Relaxed structures: Im-3m Na(110) on Pbcn Mo2C(010)

6 cells of Na(110) on 3 of Mo2C(010), with [1-1-3] along [10-1]; the film is strained by +2.8% and −3.4% in the plane and −0.2% along its normal. The learned potential PET-MAD placed the film on the substrate, for up to three pairs of terminations. DFT then relaxed up to 6 Å on each side of the interface, with the rest of the substrate held and the rest of the film rigid, and the same atoms of each slab alone.

The interface (C24Mo48Na24), relaxed in r2SCAN+rVV10:
96
Lattice="4.7209 5.2073 0 -9.4419 5.2073 0 0 0 35.84" pbc="T T F"
C -2.362 3.9 7.123
C 2.359 3.9 7.123
C -2.362 9.107 7.123
Mo -3.614 2.352 7.458
Mo 1.107 2.352 7.458
Mo -5.833 5.447 7.456
Mo -1.112 5.447 7.456
Mo 3.609 5.447 7.456
Mo -3.614 7.559 7.458
Mo -1.098 3.008 8.67
Mo -8.344 4.793 8.669
Mo -3.623 4.793 8.669
Mo 1.098 4.793 8.669
C -7.082 6.504 8.653
C -2.361 6.504 8.653
C 2.36 6.504 8.653
Mo -5.819 8.215 8.67
Mo -1.098 8.215 8.67
Mo -3.51 2.175 10.245
Mo 1.21 2.175 10.245
Mo -5.933 5.632 10.246
Mo -1.212 5.632 10.246
Mo 3.509 5.632 10.246
Mo -3.51 7.382 10.245
C -4.721 3.903 10.254
C 0 3.903 10.254
C -4.721 9.111 10.254
C 0 1.301 11.714
Mo -1.208 3.016 11.711
Mo -8.236 4.793 11.714
Mo -3.515 4.793 11.714
Mo 1.206 4.793 11.714
C -4.721 6.508 11.714
C 0 6.508 11.714
Mo -5.929 8.223 11.711
Mo -1.208 8.223 11.711
Mo -3.546 2.171 13.24
Mo 1.175 2.171 13.24
Mo -5.898 5.638 13.24
Mo -1.177 5.639 13.241
Mo 3.544 5.638 13.239
Mo -3.546 7.378 13.241
C -2.361 3.905 13.264
C 2.36 3.904 13.264
C -2.361 9.111 13.264
Mo -1.134 3.047 14.715
Mo -8.309 4.762 14.716
Mo -3.587 4.763 14.718
Mo 1.133 4.764 14.716
Mo -5.856 8.252 14.716
Mo -1.135 8.253 14.718
C -2.361 1.302 14.758
C -7.083 6.507 14.759
C -2.361 6.508 14.762
Mo -3.471 2.194 16.316
Mo 1.248 2.192 16.315
C -4.722 3.905 16.314
C 0.001 3.907 16.312
Mo -5.973 5.615 16.317
Mo -1.248 5.62 16.319
Mo 3.471 5.616 16.315
Mo -3.474 7.397 16.319
C -4.723 9.109 16.313
Mo -1.243 2.881 17.534
Mo -8.2 4.928 17.535
Mo -3.48 4.932 17.539
Mo 1.245 4.933 17.536
Mo -5.967 8.082 17.537
Mo -1.241 8.085 17.54
C -0.001 1.301 17.855
C -4.728 6.503 17.863
C 0.007 6.513 17.863
Na 1.096 2.544 19.766
Na -3.549 2.559 19.793
Na -5.889 5.25 19.793
Na -1.119 5.314 19.781
Na 3.621 5.259 19.766
Na -3.603 7.704 19.784
Na -0.852 3.486 22.785
Na -3.855 5.455 22.777
Na 2.168 5.692 22.823
Na -6.803 7.409 22.795
Na -0.837 7.553 22.776
Na -3.783 9.598 22.769
Na 0.037 1.308 25.804
Na -3.11 3.043 25.804
Na -6.257 4.779 25.804
Na 0.824 4.779 25.804
Na -2.323 6.515 25.804
Na -5.47 8.251 25.804
Na -1.143 3.915 28.753
Na -4.29 5.651 28.753
Na 2.791 5.651 28.753
Na -7.437 7.387 28.753
Na -0.356 7.387 28.753
Na -3.503 9.123 28.753

The strained slab of Im-3m Na(110) alone (Na24), relaxed in r2SCAN+rVV10:
24
Lattice="4.7209 5.2073 0 -9.4419 5.2073 0 0 0 22.4" pbc="T T F"
Na 0.046 1.294 6.822
Na -3.099 3.031 6.824
Na -6.25 4.763 6.814
Na 0.844 4.766 6.832
Na -2.312 6.5 6.828
Na -5.463 8.239 6.831
Na -1.142 3.91 9.707
Na -4.298 5.622 9.708
Na 2.808 5.637 9.71
Na -7.442 7.37 9.71
Na -0.347 7.368 9.707
Na -3.485 9.087 9.705
Na 0.046 1.286 12.637
Na -3.101 3.022 12.637
Na -6.249 4.758 12.637
Na 0.833 4.758 12.637
Na -2.315 6.494 12.637
Na -5.462 8.229 12.637
Na -1.134 3.894 15.586
Na -4.281 5.63 15.586
Na 2.8 5.63 15.586
Na -7.429 7.365 15.586
Na -0.347 7.365 15.586
Na -3.495 9.101 15.586

The interface (C24Mo48Na24), relaxed in r2SCAN+rVV10:
96
Lattice="4.7209 5.2073 0 -9.4419 5.2073 0 0 0 35.84" pbc="T T F"
C -2.362 1.304 7.097
C -7.083 6.511 7.097
C -2.362 6.511 7.097
Mo -1.381 3.021 7.318
Mo -8.051 4.79 7.319
Mo -3.33 4.79 7.319
Mo 1.39 4.79 7.319
Mo -6.102 8.228 7.318
Mo -1.382 8.228 7.318
C -4.719 3.905 8.626
C 0.002 3.905 8.626
C -4.719 9.113 8.626
Mo -3.512 2.192 8.691
Mo 1.208 2.192 8.691
Mo -5.931 5.616 8.69
Mo -1.21 5.616 8.69
Mo 3.511 5.616 8.69
Mo -3.513 7.399 8.691
Mo -1.198 3.012 10.145
Mo -8.246 4.797 10.147
Mo -3.525 4.797 10.147
Mo 1.195 4.797 10.147
Mo -5.919 8.219 10.145
Mo -1.198 8.219 10.145
C -0.001 1.301 10.172
C -4.721 6.508 10.172
C -0.001 6.508 10.172
Mo -3.566 2.193 11.691
Mo 1.155 2.193 11.691
C -2.36 3.904 11.683
C 2.361 3.904 11.683
Mo -5.875 5.616 11.69
Mo -1.155 5.616 11.69
Mo 3.566 5.616 11.69
Mo -3.566 7.4 11.691
C -2.36 9.112 11.683
Mo -1.186 3.031 13.196
Mo -8.255 4.778 13.196
Mo -3.534 4.777 13.197
Mo 1.186 4.777 13.197
C -7.081 6.508 13.168
C -2.36 6.508 13.166
C 2.36 6.508 13.167
Mo -5.908 8.239 13.197
Mo -1.187 8.24 13.197
Mo -3.523 2.187 14.71
Mo 1.198 2.185 14.713
C -4.721 3.905 14.694
C -0.001 3.903 14.693
Mo -5.918 5.624 14.712
Mo -1.199 5.621 14.71
Mo 3.523 5.623 14.71
Mo -3.521 7.394 14.711
C -4.72 9.112 14.692
C -0.003 1.3 16.248
Mo -1.189 3.031 16.188
Mo -8.253 4.781 16.185
Mo -3.531 4.781 16.186
Mo 1.188 4.778 16.184
C -4.717 6.51 16.248
C -0.001 6.507 16.242
Mo -5.909 8.235 16.181
Mo -1.189 8.238 16.185
Mo -3.332 2.159 17.566
Mo 1.383 2.159 17.575
Mo -1.39 5.648 17.569
Mo 3.332 5.643 17.571
Mo -6.108 5.652 17.573
Mo -3.327 7.376 17.572
C -7.081 3.913 17.847
C 2.367 3.895 17.838
C -2.365 3.905 17.853
Na 1.099 4.993 19.733
Na -1.062 7.985 19.749
Na -1.262 2.655 19.845
Na -8.282 5.101 19.818
Na -3.548 5.163 19.802
Na -5.86 7.94 19.787
Na -6.018 5.806 22.724
Na -2.85 7.798 22.749
Na 0.489 2.595 22.806
Na 3.656 4.648 22.834
Na 0.397 6.271 22.8
Na -2.809 4.134 22.986
Na -1.954 1.733 25.808
Na -5.101 3.469 25.808
Na 1.98 3.469 25.808
Na -8.249 5.204 25.808
Na -1.167 5.204 25.808
Na -4.315 6.94 25.808
Na 0.013 2.605 28.756
Na -3.134 4.34 28.756
Na -6.281 6.076 28.756
Na 0.8 6.076 28.756
Na -2.347 7.812 28.756
Na -5.495 9.548 28.756
